Relaxed structures from a DFT study of Zn on Ga's site at the Ga core of the 90° Shockley partial in GaP (F-43m)

They can include metastable forms and reference structures, such as a clean host or a free molecule. Learned potentials proposed many of the starting structures, and made any amorphous part.

The defect in the dipole's cell (Ga287P288Zn, charge +1), relaxed in r2SCAN:
576
Lattice="18.8726 -18.9398 0.0166 21.1277 18.9398 -0.0294 0 0 15.4207" pbc="T T T"
P 10.559 -9.864 0.017
P 17.277 -9.856 0.007
Ga 19.508 -9.072 0.006
P 19.543 -6.707 0.01
P 26.158 -6.716 0.006
Ga 28.374 -5.959 0.026
Ga 8.267 -5.898 0.012
Ga 15.097 -5.902 0.003
Ga 21.771 -5.915 0.007
P 28.436 -3.593 0.02
P 8.184 -3.535 0.008
P 15.22 -3.538 -0.001
P 21.893 -3.55 0.006
Ga 17.492 -2.755 0.005
Ga 24.123 -2.756 -0.002
P 3.353 -0.398 0.012
P 17.819 -0.405 0.004
Ga 7.59 0.439 0.041
P 34.084 2.714 -0.002
P 20.334 2.759 0.002
P 13.829 2.898 0.019
Ga 16.022 3.618 0.018
Ga 22.576 3.561 -0.003
P 22.683 5.921 0.001
P 29.432 5.86 0.031
P 16.08 5.959 0.017
Ga 11.681 6.732 0
Ga 18.287 6.728 0.006
Ga 24.924 6.7 0.003
Ga 31.678 6.682 -0.004
P 11.671 9.065 0
P 18.3 9.079 0.007
P 24.956 9.067 -0.003
Ga 13.882 9.822 0.035
Ga 20.51 9.87 -0.005
Ga 27.193 9.857 0.006
P 20.469 12.231 -0.012
P 27.166 12.227 -0.012
Ga 16.051 12.949 -0.005
Ga 22.684 13.021 -0.018
Ga 29.416 3.471 0.087
P 13.852 12.167 0.073
Ga 30.657 -2.892 0.226
Ga 13.396 0.602 0.266
P 31.261 -0.599 0.747
Ga 11.194 0.601 1.39
P 33.329 -0.598 1.636
P 11.783 -3.446 1.812
P 16.331 -16.17 1.924
Ga 18.55 -15.371 1.924
P 18.432 -13.013 1.928
P 25.042 -12.972 1.913
Ga 13.915 -12.255 1.935
Ga 20.649 -12.226 1.927
P 13.91 -9.867 1.932
P 20.614 -9.864 1.93
P 27.218 -9.848 1.924
Ga 16.154 -9.07 1.936
Ga 22.826 -9.067 1.932
Ga 29.439 -9.13 1.938
Ga 9.441 -9.039 1.949
P 29.43 -6.798 1.942
P 16.193 -6.695 1.943
P 22.854 -6.71 1.934
P 9.452 -6.643 1.936
Ga 18.441 -5.914 1.938
Ga 25.07 -5.936 1.931
Ga 11.713 -5.835 1.883
P 25.163 -3.575 1.927
P 4.829 -3.533 1.937
P 18.566 -3.548 1.944
Ga 33.75 -2.92 1.931
Ga 27.377 -2.822 1.941
Ga 14.131 -2.702 1.915
Ga 20.815 -2.749 1.931
P 27.702 -0.463 1.871
P 21.135 -0.395 1.912
Ga 23.402 0.405 1.862
Ga 37.766 0.412 1.872
P 4.077 2.763 1.91
P 10.567 2.843 1.864
P 17.05 2.762 1.942
P 23.696 2.757 1.915
Ga 32.84 3.432 1.927
Ga 25.977 3.52 1.92
Ga 6.238 3.624 1.892
Ga 19.264 3.56 1.936
Ga 12.729 3.689 1.922
P 32.795 5.835 1.915
P 19.364 5.919 1.933
P 26.055 5.893 1.924
P 12.771 6.011 1.94
Ga 14.988 6.727 1.945
Ga 21.584 6.717 1.93
Ga 8.364 6.759 1.891
P 21.616 9.08 1.925
P 28.335 9.06 1.935
Ga 17.193 9.85 1.935
Ga 23.842 9.871 1.923
P 17.151 12.203 1.932
P 23.813 12.238 1.914
Ga 19.349 13.004 1.917
Ga 26.043 13.04 1.917
P 19.238 15.364 1.899
Ga 21.431 16.17 1.891
P 21.126 18.533 1.869
Ga 31.627 -6.051 2.044
Ga 7.061 -2.692 1.966
P 14.643 -0.384 1.995
Ga 4.454 0.407 1.953
Ga 16.841 0.399 1.964
Ga 28.311 6.668 1.963
P 14.989 9.067 1.957
P 6.743 -0.33 2.068
P 30.491 2.652 2.065
P 31.586 -3.713 2.175
Ga 29.856 0.364 2.377
P 11.343 -0.364 3.567
P 36.6 -0.414 3.74
Ga 34.302 0.387 3.705
P 12.815 -6.64 3.842
Ga 10.749 -2.658 3.781
P 3.294 -0.409 3.826
P 24.384 -0.41 3.827
Ga 1.069 0.403 3.817
Ga 26.594 0.383 3.75
P 34.055 2.736 3.831
P 13.752 2.768 3.829
P 7.286 2.895 3.832
Ga 22.592 3.557 3.848
Ga 36.305 3.552 3.816
Ga 9.476 3.677 3.794
P 9.469 6.011 3.807
Ga 24.938 6.71 3.85
P 24.977 9.085 3.846
P 20.457 12.215 3.844
P 27.219 12.284 3.84
Ga 22.67 13.008 3.838
P 22.551 15.367 3.822
Ga 18.125 16.17 3.817
P 19.651 -16.176 3.853
Ga 21.854 -15.376 3.856
P 15.07 -13.023 3.857
P 21.746 -13.02 3.856
Ga 17.305 -12.229 3.855
Ga 23.946 -12.222 3.854
P 10.561 -9.875 3.869
P 17.277 -9.863 3.86
P 23.907 -9.872 3.858
Ga 19.508 -9.076 3.859
Ga 26.112 -9.104 3.855
Ga 12.794 -9.033 3.855
P 26.114 -6.766 3.861
P 19.544 -6.712 3.862
Ga 28.334 -6.085 3.868
Ga 15.081 -5.877 3.871
Ga 21.769 -5.916 3.86
Ga 8.336 -5.783 3.865
P 28.327 -3.766 3.856
P 21.886 -3.554 3.858
P 34.841 -3.618 3.874
P 15.179 -3.505 3.886
P 8.357 -3.366 3.862
Ga 3.632 -2.769 3.85
Ga 24.113 -2.768 3.852
Ga 17.471 -2.74 3.874
P 17.825 -0.392 3.928
Ga 13.548 0.39 3.913
Ga 20.081 0.403 3.875
P 27.072 2.712 3.873
P 20.35 2.76 3.859
Ga 15.96 3.55 3.862
P 16.05 5.909 3.868
P 22.697 5.922 3.851
P 29.427 5.853 3.916
Ga 18.262 6.697 3.86
Ga 31.68 6.67 3.852
Ga 11.674 6.757 3.862
P 11.666 9.089 3.865
P 18.287 9.054 3.858
Ga 13.887 9.81 3.891
Ga 20.497 9.854 3.853
Ga 27.218 9.894 3.854
P 13.869 12.145 3.929
Ga 16.05 12.964 3.865
Ga 29.401 3.465 3.984
Ga 30.443 -2.92 4.105
Ga 7.736 0.589 4.058
P 29.875 -0.613 4.647
Ga 9.942 0.586 5.162
P 27.799 -0.605 5.516
P 33.425 -0.465 5.684
Ga 37.722 0.4 5.683
P 10.527 2.827 5.689
Ga 8.367 6.747 5.745
Ga 21.423 16.172 5.746
P 21.105 18.535 5.704
P 16.304 -16.178 5.776
Ga 18.53 -15.38 5.78
P 18.421 -13.019 5.786
P 25.039 -12.976 5.792
Ga 13.949 -12.216 5.788
Ga 20.64 -12.231 5.786
P 20.605 -9.87 5.789
P 27.219 -9.852 5.782
P 13.926 -9.841 5.782
Ga 16.168 -9.061 5.788
Ga 22.818 -9.075 5.785
Ga 29.434 -9.111 5.809
Ga 9.44 -9.042 5.794
P 29.429 -6.776 5.815
P 16.204 -6.694 5.789
P 22.842 -6.72 5.789
P 9.45 -6.647 5.789
Ga 25.059 -5.962 5.791
Ga 18.449 -5.914 5.791
Ga 11.703 -5.825 5.785
P 4.797 -3.563 5.77
P 18.574 -3.552 5.793
P 25.13 -3.609 5.788
P 11.756 -3.432 5.789
Ga 27.34 -2.913 5.766
Ga 20.821 -2.753 5.79
Ga 33.733 -2.83 5.787
Ga 7.012 -2.706 5.761
Ga 14.078 -2.683 5.834
P 6.47 -0.388 5.777
P 21.141 -0.4 5.802
Ga 4.283 0.397 5.782
Ga 23.376 0.414 5.776
P 4.065 2.766 5.769
P 17.026 2.757 5.794
P 23.678 2.765 5.785
Ga 19.253 3.547 5.784
Ga 25.944 3.547 5.776
Ga 32.924 3.539 5.799
Ga 6.238 3.618 5.777
Ga 12.727 3.584 5.758
P 12.755 5.937 5.772
P 19.358 5.91 5.786
P 26.044 5.911 5.785
P 32.845 5.906 5.777
Ga 14.965 6.699 5.796
Ga 21.581 6.704 5.778
Ga 28.297 6.692 5.818
P 14.98 9.046 5.814
P 21.611 9.067 5.778
P 28.33 9.073 5.788
Ga 17.187 9.83 5.786
Ga 23.837 9.855 5.773
P 17.153 12.181 5.782
P 23.801 12.219 5.763
Ga 19.344 13.004 5.769
Ga 26.027 13.017 5.76
P 19.229 15.367 5.75
Ga 31.636 -6.041 5.868
Ga 16.684 0.405 5.851
P 30.688 2.701 5.924
P 31.605 -3.7 5.951
P 14.389 -0.331 5.967
Ga 31.287 0.407 6.228
P 9.765 -0.376 7.362
Ga 10.39 -2.669 7.618
P 24.54 -0.409 7.639
Ga 26.848 0.386 7.586
Ga 34.538 0.371 7.567
Ga 9.482 3.646 7.612
P 19.644 -16.177 7.709
Ga 21.851 -15.378 7.712
P 15.075 -13.014 7.718
P 21.751 -13.016 7.713
Ga 17.307 -12.223 7.718
Ga 23.944 -12.186 7.708
P 10.559 -9.864 7.726
P 17.277 -9.856 7.719
P 23.921 -9.838 7.713
Ga 19.507 -9.072 7.718
Ga 26.137 -9.073 7.712
Ga 12.799 -9.049 7.714
P 12.834 -6.666 7.699
P 19.543 -6.707 7.722
P 26.158 -6.718 7.72
Ga 28.374 -5.96 7.736
Ga 8.262 -5.895 7.711
Ga 15.095 -5.901 7.72
Ga 21.77 -5.915 7.719
P 28.437 -3.593 7.73
P 34.833 -3.646 7.701
P 8.172 -3.536 7.695
P 15.214 -3.537 7.724
P 21.893 -3.55 7.719
Ga 3.643 -2.771 7.705
Ga 17.487 -2.757 7.725
Ga 24.123 -2.756 7.71
P 3.258 -0.418 7.716
P 17.806 -0.405 7.743
P 36.744 -0.422 7.65
Ga 1.026 0.396 7.694
Ga 7.557 0.395 7.671
Ga 20.047 0.403 7.714
P 27.111 2.731 7.678
P 34.083 2.713 7.709
P 7.332 2.777 7.676
P 20.33 2.757 7.717
P 13.814 2.884 7.712
Ga 16.008 3.608 7.719
Ga 22.573 3.559 7.71
Ga 36.31 3.563 7.692
P 16.073 5.949 7.723
P 22.681 5.918 7.712
P 29.432 5.859 7.741
P 9.462 5.98 7.664
Ga 11.673 6.721 7.692
Ga 18.28 6.72 7.714
Ga 24.922 6.697 7.713
Ga 31.679 6.682 7.706
P 11.669 9.057 7.705
P 18.294 9.072 7.716
P 24.954 9.063 7.706
Ga 13.878 9.817 7.741
Ga 20.504 9.863 7.705
Ga 27.19 9.853 7.715
P 20.46 12.223 7.697
P 27.161 12.222 7.695
Ga 16.049 12.946 7.704
Ga 22.673 13.01 7.691
P 22.556 15.37 7.676
Ga 18.124 16.15 7.683
Ga 29.417 3.471 7.797
P 13.851 12.163 7.782
Ga 30.658 -2.892 7.936
Ga 13.385 0.587 7.958
P 31.263 -0.6 8.458
Ga 11.127 0.637 8.957
P 33.33 -0.6 9.348
P 11.742 -3.404 9.524
P 10.57 2.865 9.518
P 16.329 -16.172 9.638
Ga 18.547 -15.373 9.641
P 18.432 -13.014 9.642
P 25.043 -12.98 9.62
Ga 13.915 -12.255 9.646
Ga 20.649 -12.227 9.641
P 13.909 -9.867 9.643
P 20.614 -9.866 9.643
P 27.222 -9.866 9.636
Ga 16.154 -9.071 9.649
Ga 22.826 -9.069 9.643
Ga 29.439 -9.136 9.644
P 22.856 -6.711 9.644
P 9.446 -6.642 9.639
Ga 25.072 -5.938 9.643
Ga 11.697 -5.807 9.595
P 4.799 -3.564 9.641
P 25.165 -3.576 9.638
Ga 33.751 -2.921 9.642
Ga 20.815 -2.75 9.643
Ga 7.025 -2.736 9.641
Ga 14.1 -2.707 9.632
P 27.705 -0.464 9.58
P 6.64 -0.406 9.631
P 21.137 -0.397 9.628
Ga 4.388 0.386 9.612
Ga 23.403 0.404 9.574
Ga 37.76 0.41 9.597
P 4.087 2.755 9.614
P 23.695 2.756 9.626
Ga 32.84 3.432 9.638
Ga 25.977 3.519 9.631
Ga 6.258 3.615 9.591
Ga 19.252 3.554 9.648
Ga 12.731 3.699 9.608
P 32.795 5.835 9.626
P 19.356 5.913 9.643
P 26.054 5.892 9.635
P 12.769 6.017 9.64
Ga 8.371 6.734 9.596
Ga 14.987 6.728 9.65
Ga 21.577 6.709 9.639
P 21.608 9.071 9.635
P 28.334 9.058 9.644
Ga 17.191 9.848 9.645
Ga 23.834 9.859 9.632
P 17.149 12.201 9.642
P 23.799 12.222 9.622
Ga 19.347 13.002 9.628
Ga 26.026 13.017 9.624
P 19.234 15.361 9.612
Ga 21.427 16.166 9.605
P 21.116 18.529 9.605
Ga 9.439 -9.038 9.656
P 29.43 -6.802 9.651
P 16.193 -6.697 9.657
Ga 18.441 -5.916 9.651
P 18.566 -3.55 9.659
Ga 27.378 -2.823 9.651
P 14.57 -0.384 9.733
Ga 16.792 0.4 9.695
P 17.031 2.759 9.651
Ga 28.311 6.668 9.673
P 14.987 9.067 9.665
Ga 31.627 -6.053 9.753
P 30.491 2.652 9.776
P 31.586 -3.715 9.885
Ga 29.858 0.364 10.087
P 11.094 -0.308 11.284
Ga 34.301 0.386 11.42
P 12.809 -6.633 11.545
Ga 10.676 -2.657 11.502
P 24.39 -0.411 11.536
P 36.599 -0.415 11.462
Ga 1.09 0.4 11.542
Ga 26.598 0.383 11.459
P 34.054 2.735 11.543
P 13.725 2.784 11.538
P 7.329 2.894 11.533
Ga 9.513 3.637 11.463
Ga 36.304 3.551 11.529
P 9.48 5.979 11.521
P 27.209 12.271 11.548
Ga 22.67 13.006 11.548
P 22.555 15.367 11.535
Ga 18.125 16.17 11.531
P 19.662 -16.179 11.565
Ga 21.869 -15.386 11.563
P 15.071 -13.025 11.568
P 21.752 -13.027 11.566
Ga 17.305 -12.231 11.567
Ga 23.951 -12.226 11.561
P 10.558 -9.872 11.579
P 17.278 -9.866 11.57
P 23.909 -9.875 11.568
Ga 19.509 -9.079 11.57
Ga 26.117 -9.112 11.564
Ga 12.791 -9.03 11.562
P 26.116 -6.773 11.571
P 19.546 -6.715 11.572
Ga 28.335 -6.088 11.577
Ga 15.078 -5.877 11.582
Ga 21.77 -5.918 11.57
Ga 8.324 -5.805 11.569
P 28.327 -3.768 11.565
P 21.89 -3.557 11.567
P 34.841 -3.619 11.586
P 15.171 -3.505 11.595
P 8.319 -3.397 11.557
Ga 3.638 -2.774 11.562
Ga 24.115 -2.768 11.561
Ga 17.465 -2.743 11.583
P 3.326 -0.41 11.554
P 17.809 -0.393 11.638
Ga 13.435 0.418 11.619
Ga 20.072 0.403 11.584
Zn 7.268 0.621 11.561
P 27.074 2.712 11.583
P 20.344 2.758 11.569
Ga 15.951 3.549 11.572
Ga 22.588 3.554 11.558
P 16.043 5.91 11.578
P 22.693 5.919 11.561
P 29.426 5.854 11.626
Ga 18.258 6.695 11.57
Ga 24.935 6.706 11.56
Ga 31.679 6.671 11.562
Ga 11.676 6.757 11.565
P 11.666 9.088 11.573
P 18.285 9.053 11.569
P 24.972 9.079 11.556
Ga 13.888 9.809 11.6
Ga 20.496 9.853 11.563
Ga 27.213 9.885 11.564
P 13.869 12.144 11.639
P 20.457 12.214 11.555
Ga 16.05 12.964 11.576
Ga 29.401 3.465 11.694
Ga 30.443 -2.921 11.815
P 29.875 -0.614 12.357
P 27.8 -0.606 13.226
Ga 10.44 0.632 13.281
P 33.42 -0.466 13.395
Ga 37.734 0.402 13.399
P 10.552 2.919 13.447
P 21.126 18.538 13.427
P 16.31 -16.177 13.487
Ga 18.538 -15.382 13.489
P 18.424 -13.021 13.496
P 25.047 -12.973 13.501
Ga 13.948 -12.217 13.496
Ga 20.644 -12.235 13.494
P 20.607 -9.873 13.498
P 27.225 -9.86 13.491
P 13.925 -9.843 13.486
Ga 16.168 -9.063 13.496
Ga 22.819 -9.078 13.493
Ga 29.437 -9.112 13.519
Ga 9.438 -9.043 13.506
P 29.43 -6.776 13.526
P 16.205 -6.697 13.495
P 22.844 -6.722 13.499
P 9.444 -6.648 13.5
Ga 25.059 -5.963 13.498
Ga 18.45 -5.917 13.498
Ga 11.699 -5.832 13.49
P 4.811 -3.56 13.484
P 18.577 -3.555 13.497
P 25.131 -3.61 13.497
P 11.745 -3.433 13.485
Ga 27.34 -2.914 13.476
Ga 20.823 -2.755 13.496
Ga 33.732 -2.83 13.498
Ga 7.037 -2.732 13.482
Ga 14.069 -2.679 13.539
P 6.646 -0.396 13.515
P 21.147 -0.402 13.502
Ga 4.397 0.39 13.485
Ga 23.38 0.415 13.481
P 4.099 2.758 13.474
P 17.018 2.759 13.504
P 23.679 2.765 13.493
Ga 19.25 3.548 13.493
Ga 25.945 3.547 13.486
Ga 32.923 3.54 13.51
Ga 6.267 3.624 13.476
Ga 12.784 3.635 13.49
P 19.356 5.911 13.496
P 26.043 5.911 13.495
P 32.844 5.907 13.487
P 12.763 5.972 13.489
Ga 8.377 6.737 13.455
Ga 14.98 6.714 13.51
Ga 21.58 6.705 13.489
Ga 28.297 6.692 13.529
P 14.984 9.056 13.526
P 21.612 9.069 13.488
P 28.328 9.073 13.5
Ga 17.192 9.836 13.497
Ga 23.839 9.857 13.484
P 17.157 12.187 13.493
P 23.805 12.223 13.475
Ga 19.349 13.008 13.48
Ga 26.033 13.018 13.471
P 19.236 15.371 13.462
Ga 21.433 16.174 13.46
Ga 31.636 -6.041 13.579
Ga 16.659 0.409 13.551
P 30.687 2.701 13.635
P 31.604 -3.7 13.661
P 14.339 -0.317 13.658
Ga 31.284 0.407 13.939
P 9.798 -0.416 15.241
P 24.54 -0.409 15.347
Ga 26.847 0.386 15.296
Ga 34.536 0.372 15.275
P 19.658 -16.177 15.415
Ga 21.864 -15.382 15.413
P 15.075 -13.013 15.426
P 21.756 -13.018 15.42
Ga 17.308 -12.222 15.426
Ga 23.947 -12.185 15.418
P 23.922 -9.837 15.422
Ga 12.801 -9.056 15.418
Ga 26.138 -9.07 15.417
P 12.838 -6.676 15.399
P 34.834 -3.644 15.411
Ga 3.667 -2.759 15.419
Ga 10.424 -2.735 15.354
P 36.742 -0.422 15.356
Ga 1.085 0.401 15.399
Ga 20.056 0.405 15.409
P 27.11 2.731 15.388
P 7.342 2.803 15.402
Ga 36.311 3.564 15.4
Ga 9.493 3.667 15.406
P 9.468 5.996 15.389
P 22.576 15.383 15.388
Ga 18.126 16.151 15.393
